Relaxed point defects in GeO (P212121)

Each is one defect in a periodic cell, named by the atoms that it adds and removes. Nearby atoms may have rearranged, and its site needn't be the most stable one. Unless it was free, the lattice is the bulk crystal's, which may come from another functional.

One interstitial Ni atom (Ge32NiO32, charge +4), relaxed in r2SCAN:
65
Lattice="0 10.0658 0 -9.2443 5.0329 0 0 0 10.6061" pbc="T T T"
Ge -0.547 2.613 0.14
Ge -0.294 7.49 0.105
Ge -5.093 7.708 0.09
Ge -4.61 12.184 0.054
O -5.71 3.665 0.672
O -1.304 4.288 0.684
O -1.21 9.139 0.682
O -5.917 9.294 0.682
Ni -6.369 6.341 1.357
O -4.084 2.364 1.963
O -9.005 12.649 1.967
O -0.143 2.595 2.072
O -4.889 7.491 2.116
Ge -5.619 3.343 2.606
Ge -1.444 4.047 2.636
Ge -1.271 8.733 2.578
Ge -6.162 8.972 2.644
Ge -3.464 6.27 2.71
Ge -8.18 6.39 2.697
Ge -3.235 10.943 2.743
Ge -7.881 11.343 2.708
O -4.817 4.96 3.272
O -0.114 5.183 3.326
O -0.098 10.066 3.302
O -4.809 10.056 3.392
O -7.919 6.599 4.555
O -3.428 6.589 4.594
O -3.22 11.505 4.581
O -7.899 11.713 4.604
Ge -8.767 4.934 5.178
Ge -4.334 4.962 5.229
Ge -8.871 10.115 5.193
Ge -1.816 2.455 5.346
Ge -4.28 9.997 5.271
Ge -6.569 7.633 5.399
Ge -2.034 7.624 5.376
Ge -6.53 12.711 5.43
O -0.914 0.862 6.003
O -1.073 6.029 5.956
O -5.613 11.079 6.035
O -5.66 6.036 6.104
O -2.354 2.431 7.205
O -7.206 7.55 7.252
O -2.516 7.563 7.267
O -7.081 12.606 7.31
Ge -0.955 1.257 7.917
Ge -3.568 3.684 7.922
Ge -1.087 6.357 7.878
Ge -5.698 11.39 7.945
Ge -5.733 6.553 7.961
Ge -8.334 8.894 8.006
Ge -3.615 8.899 7.999
Ge -8.169 13.99 7.992
O -2.265 5.043 8.547
O -6.867 10.051 8.616
O -6.652 5.031 8.671
O -2.16 10.022 8.659
O -3.401 3.283 9.83
O -8.136 13.583 9.911
O -8.265 8.499 9.96
O -3.609 8.48 9.969
Ge -2.81 5.057 10.411
Ge -6.94 4.795 10.506
Ge -2.601 10.121 10.518
Ge -7.419 10.16 10.474

One interstitial Ni atom (Ge32NiO32), loosely relaxed in r2SCAN:
65
Lattice="0 10.0658 0 -9.2443 5.0329 0 0 0 10.6061" pbc="T T T"
Ge -0.559 7.547 0.145
Ge -4.99 12.452 0.114
Ge -0.632 2.467 0.303
Ge -5.276 7.727 0.294
Ni -7.484 6.922 0.517
O -5.864 4.065 0.632
O -1.335 4.271 0.748
O -1.341 9.257 0.684
O -5.945 9.488 0.762
O -4.361 2.632 1.973
O -9.204 12.687 1.989
O -4.634 7.837 2.097
O -0.569 2.565 2.405
Ge -5.817 3.806 2.577
Ge -8.185 6.677 2.636
Ge -1.292 8.978 2.634
Ge -1.508 4.202 2.716
Ge -3.357 6.534 2.664
Ge -6.06 9.098 2.709
Ge -3.273 11.29 2.679
Ge -7.894 11.501 2.684
O -9.153 5.101 3.276
O -4.742 5.243 3.255
O -9.238 10.212 3.331
O -4.743 10.278 3.415
O -7.817 6.738 4.556
O -3.276 6.754 4.605
O -3.154 11.73 4.586
O -7.859 11.801 4.621
Ge -8.574 5.037 5.135
Ge -4.082 5.033 5.102
Ge -8.657 10.088 5.175
Ge -4.036 10.073 5.21
Ge -1.669 2.507 5.416
Ge -6.355 7.579 5.451
Ge -1.766 7.559 5.453
Ge -6.356 12.608 5.455
O -0.846 0.824 5.979
O -0.956 5.846 5.981
O -5.563 5.875 5.991
O -5.536 10.902 6.008
O -2.322 2.344 7.26
O -7.005 7.388 7.313
O -2.387 7.381 7.309
O -7.02 12.371 7.285
Ge -0.979 1.083 7.939
Ge -3.557 3.62 7.946
Ge -5.61 6.139 7.925
Ge -0.971 6.163 7.919
Ge -5.591 11.206 7.937
Ge -8.258 13.648 7.937
Ge -3.665 8.614 8.006
Ge -8.212 8.668 8.046
O -6.794 4.757 8.52
O -2.187 4.882 8.592
O -6.81 9.916 8.648
O -2.264 9.873 8.596
O -3.561 3.293 9.869
O -8.274 13.379 9.903
O -8.252 8.433 10.042
O -3.75 8.39 9.993
Ge -7.317 4.889 10.377
Ge -2.826 5.037 10.44
Ge -2.833 10.1 10.451
Ge -7.466 10.206 10.47

One interstitial Ni atom (Ge32NiO32, charge +1, atomic moments summing to 0.9 μB), loosely relaxed in r2SCAN:
65
Lattice="0 10.0658 0 -9.2443 5.0329 0 0 0 10.6061" pbc="T T T"
Ge -0.54 7.536 0.143
Ge -4.945 12.402 0.109
Ge -5.2 7.685 0.219
Ge -0.736 2.562 0.282
Ni -7.476 6.923 0.498
O -5.83 4.036 0.648
O -1.326 9.25 0.677
O -5.946 9.415 0.718
O -1.404 4.313 0.756
O -4.317 2.604 1.967
O -4.612 7.792 2.042
O -9.191 12.678 1.985
O -0.492 2.608 2.319
Ge -5.776 3.748 2.596
Ge -8.233 6.578 2.641
Ge -1.329 8.924 2.615
Ge -1.516 4.206 2.75
Ge -3.345 6.498 2.653
Ge -6.033 9.031 2.659
Ge -3.274 11.246 2.687
Ge -7.894 11.487 2.693
O -4.738 5.213 3.247
O -9.223 5.077 3.287
O -0.002 5.177 3.355
O -4.77 10.234 3.386
O -7.845 6.708 4.503
O -3.289 6.75 4.585
O -3.193 11.705 4.581
O -7.862 11.803 4.625
Ge -8.618 5.008 5.149
Ge -4.09 5.031 5.102
Ge -4.075 10.045 5.202
Ge -8.671 10.108 5.197
Ge -1.706 2.499 5.396
Ge -6.379 7.569 5.402
Ge -1.78 7.565 5.428
Ge -6.357 12.609 5.465
O -0.868 0.824 5.979
O -5.587 5.876 5.966
O -0.976 5.857 5.978
O -5.562 10.89 6.004
O -2.333 2.368 7.243
O -7.031 7.394 7.262
O -2.398 7.411 7.285
O -7.015 12.385 7.305
Ge -0.979 1.118 7.927
Ge -3.569 3.641 7.929
Ge -5.615 6.172 7.891
Ge -0.997 6.195 7.915
Ge -5.607 11.173 7.932
Ge -8.255 13.658 7.944
Ge -8.244 8.658 7.999
Ge -3.651 8.659 7.978
O -6.802 4.805 8.549
O -2.213 4.913 8.589
O -6.851 9.885 8.63
O -2.247 9.905 8.584
O -3.559 3.295 9.858
O -8.246 13.389 9.917
O -3.694 8.394 9.956
O -8.301 8.407 10.099
Ge -7.251 4.842 10.398
Ge -2.886 5.066 10.423
Ge -2.808 10.096 10.438
Ge -7.462 10.187 10.456

One interstitial Ni atom (Ge32NiO32, charge +3, atomic moments summing to 0.9 μB), loosely relaxed in r2SCAN:
65
Lattice="0 10.0658 0 -9.2443 5.0329 0 0 0 10.6061" pbc="T T T"
Ge -0.377 7.485 0.135
Ge -4.775 12.3 0.101
Ge -5.077 7.603 0.186
Ge -0.677 2.6 0.265
Ni -7.362 6.887 0.552
O -5.742 3.874 0.674
O -1.394 4.312 0.737
O -1.227 9.184 0.674
O -5.882 9.324 0.71
O -4.181 2.477 1.977
O -4.545 7.706 2.027
O -9.046 12.667 1.987
O -0.413 2.633 2.241
Ge -5.671 3.57 2.606
Ge -1.256 8.83 2.586
Ge -5.999 8.921 2.617
Ge -1.508 4.167 2.728
Ge -3.345 6.389 2.668
Ge -8.229 6.536 2.662
Ge -3.244 11.084 2.73
Ge -7.881 11.386 2.728
O -4.747 5.106 3.244
O -0.016 0.033 3.3
O -0.053 5.179 3.386
O -4.769 10.12 3.397
O -7.896 6.691 4.516
O -3.342 6.697 4.561
O -3.213 11.602 4.592
O -7.878 11.771 4.624
Ge -8.709 5.008 5.174
Ge -4.205 5.032 5.152
Ge -8.786 10.152 5.243
Ge -4.191 10.034 5.263
Ge -1.786 2.507 5.384
Ge -6.492 7.635 5.393
Ge -1.924 7.646 5.405
Ge -6.459 12.688 5.452
O -0.896 0.889 6.009
O -5.631 5.989 5.975
O -1.031 6.011 5.986
O -5.594 11.013 6.027
O -2.362 2.439 7.237
O -7.096 7.482 7.265
O -2.487 7.533 7.269
O -7.098 12.479 7.289
Ge -0.989 1.225 7.942
Ge -3.591 3.695 7.937
Ge -5.654 6.327 7.896
Ge -1.087 6.336 7.92
Ge -5.698 11.295 7.946
Ge -8.288 8.74 8.04
Ge -3.654 8.815 8.018
Ge -8.231 13.82 7.98
O -6.729 4.886 8.585
O -2.271 5.026 8.599
O -2.229 10.014 8.643
O -6.891 9.968 8.658
O -3.493 3.315 9.857
O -8.143 13.42 9.909
O -3.616 8.424 9.955
O -8.259 8.417 10.141
Ge -2.876 5.076 10.44
Ge -7.095 4.807 10.455
Ge -2.701 10.076 10.51
Ge -7.398 10.153 10.519
